Relaxed structures: Im-3m Fe(100) on F-43m BP(100)

5 cells of Fe(100) on 4 of BP(100), with [012] along [01-1]; the film is strained by +0.3% and +0.3% in the plane and −0.3% along its normal. The learned potential PET-MAD placed the film on the substrate, for up to three pairs of terminations. DFT then relaxed up to 6 Å on each side of the interface, with the rest of the substrate held and the rest of the film rigid, and the same atoms of each slab alone.

The interface (B40Fe45P40), relaxed in r2SCAN+rVV10:
125
Lattice="0 6.4021 0 -6.4021 0 0 0 0 48" pbc="T T F"
B -3.207 3.197 6.904
B -0.006 6.398 6.904
P -3.199 1.452 7.182
P -0.001 1.741 7.179
P -6.4 4.653 7.182
P -3.202 4.942 7.179
B -4.802 1.599 8.375
B -1.598 1.602 8.378
B -4.799 4.803 8.378
B -1.601 4.8 8.375
P -4.797 0 9.521
P -1.602 0 9.519
P -4.803 3.201 9.519
P -1.596 3.201 9.521
B -3.2 0.001 10.646
B 0 0 10.645
B -6.401 3.202 10.646
B -3.201 3.201 10.645
P -3.201 1.601 11.776
P 0 1.601 11.776
P -3.201 4.802 11.776
P 0 4.802 11.776
B -4.802 1.601 12.908
B -1.601 1.601 12.908
B -4.802 4.802 12.908
B -1.601 4.802 12.908
P -4.802 0 14.039
P -1.601 0 14.039
P -4.802 3.201 14.039
P -1.601 3.201 14.039
B -3.201 0 15.171
B 0 0 15.171
B -3.201 3.201 15.171
B 0 3.201 15.171
P -3.201 1.601 16.303
P 0 1.601 16.303
P -3.201 4.802 16.303
P 0 4.802 16.303
B -4.802 1.601 17.435
B -1.601 1.601 17.435
B -4.802 4.802 17.435
B -1.601 4.802 17.435
P -4.802 0 18.566
P -1.601 0 18.566
P -4.802 3.201 18.566
P -1.601 3.201 18.566
B -3.201 0 19.698
B 0 0 19.698
B -3.201 3.201 19.698
B 0 3.201 19.698
P -3.201 1.601 20.83
P 0 1.601 20.83
P -3.201 4.802 20.83
P 0 4.802 20.83
B -4.802 1.601 21.962
B -1.601 1.601 21.962
B -4.802 4.802 21.962
B -1.601 4.802 21.962
P -4.809 0.007 23.083
P -1.591 0.004 23.096
P -4.796 3.194 23.083
P -1.611 3.196 23.096
B -6.388 0.01 24.246
B -3.21 0.004 24.189
B -6.395 3.196 24.188
B -3.216 3.19 24.247
P -6.376 4.761 25.325
P -3.227 4.841 25.325
P -3.219 1.546 25.369
P -6.386 1.653 25.369
B -1.6 4.8 26.382
B -1.602 1.599 26.482
B -4.802 4.801 26.518
B -4.803 1.6 26.56
P -1.874 3.247 27.516
P -1.327 6.353 27.516
P -4.472 3.235 27.661
P -5.135 6.367 27.661
B -0.921 3.473 29.139
B -2.282 6.121 29.138
Fe -4.163 0.28 29.73
Fe -5.442 2.911 29.729
Fe -2.919 4.114 29.68
Fe -0.284 5.478 29.682
Fe -1.602 1.595 29.884
Fe -4.803 4.795 31.146
Fe -6.05 0.943 31.16
Fe -3.555 2.247 31.16
Fe -0.965 3.524 31.212
Fe -2.238 6.066 31.211
Fe -4.16 0.315 32.584
Fe -1.602 1.594 32.596
Fe -5.446 2.874 32.584
Fe -2.885 4.153 32.582
Fe -0.319 5.437 32.582
Fe -6.082 0.951 34.014
Fe -3.524 2.237 34.014
Fe -0.961 3.517 34.017
Fe -4.803 4.795 34.011
Fe -2.242 6.073 34.017
Fe -4.162 0.314 35.43
Fe -1.602 1.594 35.43
Fe -5.443 2.874 35.43
Fe -2.882 4.155 35.43
Fe -0.321 5.435 35.43
Fe -6.083 0.954 36.853
Fe -3.522 2.234 36.853
Fe -0.962 3.515 36.853
Fe -4.803 4.795 36.853
Fe -2.242 6.075 36.853
Fe -4.162 0.314 38.276
Fe -1.602 1.594 38.276
Fe -5.443 2.874 38.276
Fe -2.882 4.155 38.276
Fe -0.321 5.435 38.276
Fe -6.083 0.954 39.699
Fe -3.522 2.234 39.699
Fe -0.962 3.515 39.699
Fe -4.803 4.795 39.699
Fe -2.242 6.075 39.699
Fe -4.162 0.314 41.122
Fe -1.602 1.594 41.122
Fe -5.443 2.874 41.122
Fe -2.882 4.155 41.122
Fe -0.321 5.435 41.122

The strained slab of Im-3m Fe(100) alone (Fe45), relaxed in r2SCAN+rVV10:
45
Lattice="0 6.4021 0 -6.4021 0 0 0 0 25.6" pbc="T T F"
Fe -4.163 0.312 7.157
Fe -1.602 1.593 7.157
Fe -5.443 2.873 7.157
Fe -2.882 4.154 7.157
Fe -0.321 5.434 7.157
Fe -6.083 0.953 8.506
Fe -3.522 2.233 8.506
Fe -0.962 3.514 8.506
Fe -4.803 4.794 8.506
Fe -2.242 6.075 8.506
Fe -4.163 0.313 9.954
Fe -1.602 1.593 9.954
Fe -5.443 2.874 9.954
Fe -2.882 4.154 9.954
Fe -0.321 5.434 9.954
Fe -6.083 0.953 11.382
Fe -3.522 2.233 11.382
Fe -0.962 3.514 11.382
Fe -4.803 4.794 11.382
Fe -2.242 6.075 11.382
Fe -4.163 0.313 12.8
Fe -1.602 1.593 12.8
Fe -5.443 2.873 12.8
Fe -2.882 4.154 12.8
Fe -0.321 5.434 12.8
Fe -6.083 0.953 14.223
Fe -3.522 2.233 14.223
Fe -0.962 3.514 14.223
Fe -4.803 4.794 14.223
Fe -2.242 6.075 14.223
Fe -4.163 0.313 15.646
Fe -1.602 1.593 15.646
Fe -5.443 2.873 15.646
Fe -2.882 4.154 15.646
Fe -0.321 5.434 15.646
Fe -6.083 0.953 17.069
Fe -3.522 2.233 17.069
Fe -0.962 3.514 17.069
Fe -4.803 4.794 17.069
Fe -2.242 6.075 17.069
Fe -4.163 0.313 18.492
Fe -1.602 1.593 18.492
Fe -5.443 2.873 18.492
Fe -2.882 4.154 18.492
Fe -0.321 5.434 18.492
